Relaxed structures from a DFT study of the reaction BH3(g) → BH2* + H* (dissociative adsorption) at the two atoms of one dimer (bare Ge and bare Ge) on clean Si(001)-2×1

They can include metastable forms and reference structures, such as a clean host or a free molecule. Learned potentials proposed many of the starting structures, and made any amorphous part.

A slab (BGe2H35Si110), relaxed in r2SCAN+rVV10 with the first 64 atoms held:
148
Lattice="15.3748 0 0 0 15.3748 0 0 0 25" pbc="T T F"
H 1.922 0.789 6
H 5.766 0.789 6
H 9.609 0.789 6
H 13.453 0.789 6
H 1.922 3.055 6
H 5.766 3.055 6
H 9.609 3.055 6
H 13.453 3.055 6
H 1.922 4.633 6
H 5.766 4.633 6
H 9.609 4.633 6
H 13.453 4.633 6
H 1.922 6.899 6
H 5.766 6.899 6
H 9.609 6.899 6
H 13.453 6.899 6
H 1.922 8.476 6
H 5.766 8.476 6
H 9.609 8.476 6
H 13.453 8.476 6
H 1.922 10.742 6
H 5.766 10.742 6
H 9.609 10.742 6
H 13.453 10.742 6
H 1.922 12.32 6
H 5.766 12.32 6
H 9.609 12.32 6
H 13.453 12.32 6
H 1.922 14.586 6
H 5.766 14.586 6
H 9.609 14.586 6
H 13.453 14.586 6
Si 1.922 1.922 6.968
Si 5.766 1.922 6.968
Si 9.609 1.922 6.968
Si 13.453 1.922 6.968
Si 1.922 5.766 6.968
Si 5.766 5.766 6.968
Si 9.609 5.766 6.968
Si 13.453 5.766 6.968
Si 1.922 9.609 6.968
Si 5.766 9.609 6.968
Si 9.609 9.609 6.968
Si 13.453 9.609 6.968
Si 1.922 13.453 6.968
Si 5.766 13.453 6.968
Si 9.609 13.453 6.968
Si 13.453 13.453 6.968
Si 0 1.922 8.327
Si 3.844 1.922 8.327
Si 7.687 1.922 8.327
Si 11.531 1.922 8.327
Si 0 5.766 8.327
Si 3.844 5.766 8.327
Si 7.687 5.766 8.327
Si 11.531 5.766 8.327
Si 0 9.609 8.327
Si 3.844 9.609 8.327
Si 7.687 9.609 8.327
Si 11.531 9.609 8.327
Si 0 13.453 8.327
Si 3.844 13.453 8.327
Si 7.687 13.453 8.327
Si 11.531 13.453 8.327
Si 3.907 0 9.68
Si 7.674 0 9.687
Si 11.595 0 9.684
Si 15.357 0 9.687
Si 3.86 3.843 9.684
Si 7.626 3.843 9.681
Si 11.553 3.84 9.679
Si 15.314 3.842 9.68
Si 3.91 7.687 9.687
Si 7.668 7.687 9.687
Si 11.583 7.687 9.689
Si 15.355 7.687 9.689
Si 3.86 11.531 9.684
Si 7.625 11.532 9.681
Si 11.553 11.535 9.679
Si 15.314 11.533 9.68
Si 1.953 0 10.939
Si 9.643 0 10.947
Si 1.891 3.844 10.94
Si 9.587 3.836 10.93
Si 1.952 7.688 10.942
Si 1.891 11.531 10.94
Si 9.587 11.538 10.93
Si 9.628 7.687 10.955
Si 5.793 0 11.139
Si 13.48 0 11.146
Si 5.737 3.843 11.139
Si 13.428 3.836 11.136
Si 13.472 7.688 11.145
Si 5.737 11.531 11.139
Si 13.428 11.539 11.136
Si 5.798 7.688 11.154
Si 1.921 1.922 12.267
Si 9.605 1.923 12.271
Si 9.588 5.746 12.256
Si 1.921 5.765 12.268
Si 1.922 9.61 12.269
Si 9.588 9.628 12.256
Si 1.921 13.453 12.266
Si 9.605 13.451 12.271
Si 5.762 1.921 12.546
Si 13.457 5.754 12.543
Si 13.457 9.621 12.543
Si 5.762 13.454 12.546
Si 13.451 1.922 12.557
Si 5.77 5.756 12.558
Si 5.77 9.619 12.558
Si 13.451 13.453 12.557
Si 3.736 1.816 13.802
Si 11.42 1.804 13.814
Si 0.108 2.028 13.806
Si 7.785 2.025 13.803
Si 7.813 5.599 13.788
Si 0.107 5.653 13.805
Si 11.415 5.784 13.772
Si 3.738 5.871 13.804
Si 3.738 9.505 13.805
Si 11.415 9.592 13.772
Si 0.106 9.721 13.805
Si 7.813 9.774 13.788
Si 0.109 13.345 13.805
Si 7.785 13.349 13.804
Si 3.736 13.56 13.802
Si 11.42 13.572 13.814
Si 1 -0.001 14.537
Si 8.666 -0.001 14.534
Si 2.851 3.844 14.539
Si 0.986 7.687 14.535
Si 2.849 11.532 14.539
Si 10.491 3.799 14.557
Si 10.49 11.578 14.557
Ge 8.466 7.687 14.754
Ge 10.961 7.688 15.153
Si 3.224 0 15.264
Si 10.887 0.001 15.27
Si 0.627 3.841 15.269
Si 8.274 3.819 15.292
Si 3.21 7.688 15.26
Si 0.626 11.533 15.271
Si 8.273 11.555 15.293
H 8.282 7.686 16.436
B 9.623 7.688 16.792
H 9.678 6.64 17.362
H 9.675 8.738 17.359

A slab (BGe2H35Si110), relaxed in r2SCAN+rVV10 with the first 64 atoms held:
148
Lattice="15.3748 0 0 0 15.3748 0 0 0 25" pbc="T T F"
H 1.922 0.789 6
H 5.766 0.789 6
H 9.609 0.789 6
H 13.453 0.789 6
H 1.922 3.055 6
H 5.766 3.055 6
H 9.609 3.055 6
H 13.453 3.055 6
H 1.922 4.633 6
H 5.766 4.633 6
H 9.609 4.633 6
H 13.453 4.633 6
H 1.922 6.899 6
H 5.766 6.899 6
H 9.609 6.899 6
H 13.453 6.899 6
H 1.922 8.476 6
H 5.766 8.476 6
H 9.609 8.476 6
H 13.453 8.476 6
H 1.922 10.742 6
H 5.766 10.742 6
H 9.609 10.742 6
H 13.453 10.742 6
H 1.922 12.32 6
H 5.766 12.32 6
H 9.609 12.32 6
H 13.453 12.32 6
H 1.922 14.586 6
H 5.766 14.586 6
H 9.609 14.586 6
H 13.453 14.586 6
Si 1.922 1.922 6.968
Si 5.766 1.922 6.968
Si 9.609 1.922 6.968
Si 13.453 1.922 6.968
Si 1.922 5.766 6.968
Si 5.766 5.766 6.968
Si 9.609 5.766 6.968
Si 13.453 5.766 6.968
Si 1.922 9.609 6.968
Si 5.766 9.609 6.968
Si 9.609 9.609 6.968
Si 13.453 9.609 6.968
Si 1.922 13.453 6.968
Si 5.766 13.453 6.968
Si 9.609 13.453 6.968
Si 13.453 13.453 6.968
Si 0 1.922 8.327
Si 3.844 1.922 8.327
Si 7.687 1.922 8.327
Si 11.531 1.922 8.327
Si 0 5.766 8.327
Si 3.844 5.766 8.327
Si 7.687 5.766 8.327
Si 11.531 5.766 8.327
Si 0 9.609 8.327
Si 3.844 9.609 8.327
Si 7.687 9.609 8.327
Si 11.531 9.609 8.327
Si 0 13.453 8.327
Si 3.844 13.453 8.327
Si 7.687 13.453 8.327
Si 11.531 13.453 8.327
Si 3.906 0 9.68
Si 7.674 0 9.686
Si 11.596 0 9.683
Si 15.357 0 9.689
Si 3.863 3.843 9.684
Si 7.627 3.842 9.682
Si 11.55 3.84 9.681
Si 15.317 3.841 9.678
Si 3.91 7.687 9.685
Si 7.664 7.687 9.686
Si 11.577 7.687 9.688
Si 15.356 7.687 9.689
Si 3.863 11.531 9.684
Si 7.626 11.533 9.682
Si 11.55 11.535 9.681
Si 15.317 11.534 9.678
Si 1.953 0 10.94
Si 9.644 0 10.945
Si 1.893 3.843 10.939
Si 9.585 3.837 10.938
Si 1.953 7.688 10.943
Si 1.894 11.531 10.939
Si 9.584 11.538 10.938
Si 9.624 7.688 10.957
Si 5.792 0 11.137
Si 13.478 0 11.149
Si 5.739 3.847 11.141
Si 13.43 3.83 11.13
Si 13.467 7.688 11.141
Si 5.739 11.528 11.141
Si 13.43 11.545 11.13
Si 5.792 7.688 11.153
Si 1.921 1.922 12.267
Si 9.605 1.92 12.274
Si 1.925 5.764 12.268
Si 9.562 5.751 12.261
Si 1.925 9.612 12.269
Si 9.562 9.624 12.262
Si 1.921 13.452 12.266
Si 9.605 13.454 12.273
Si 5.76 1.921 12.542
Si 13.476 5.751 12.532
Si 13.475 9.625 12.532
Si 5.76 13.454 12.542
Si 13.449 1.921 12.561
Si 5.779 5.758 12.56
Si 5.779 9.617 12.559
Si 13.449 13.453 12.562
Si 11.427 5.706 13.742
Si 11.427 9.67 13.743
Si 3.737 1.817 13.801
Si 11.418 1.791 13.821
Si 0.109 2.027 13.807
Si 7.78 2.018 13.802
Si 0.114 5.651 13.807
Si 7.807 5.685 13.814
Si 3.744 5.872 13.8
Si 3.744 9.505 13.8
Si 0.114 9.724 13.807
Si 7.807 9.689 13.814
Si 0.11 13.345 13.807
Si 7.781 13.355 13.801
Si 3.737 13.56 13.801
Si 11.417 13.584 13.821
Si 1.002 -0.001 14.537
Si 8.665 -0.001 14.539
Si 2.857 3.847 14.54
Si 0.99 7.687 14.534
Si 2.856 11.53 14.54
Si 10.451 3.763 14.56
Si 10.449 11.613 14.561
Ge 10.597 7.688 14.762
Ge 8.148 7.687 15.106
Si 3.225 0.001 15.262
Si 10.887 0 15.286
Si 0.632 3.839 15.269
Si 8.242 3.837 15.258
Si 3.212 7.689 15.254
Si 0.631 11.535 15.273
Si 8.239 11.537 15.259
H 10.825 7.688 16.433
B 9.461 7.688 16.783
H 9.445 6.64 17.357
H 9.444 8.736 17.355
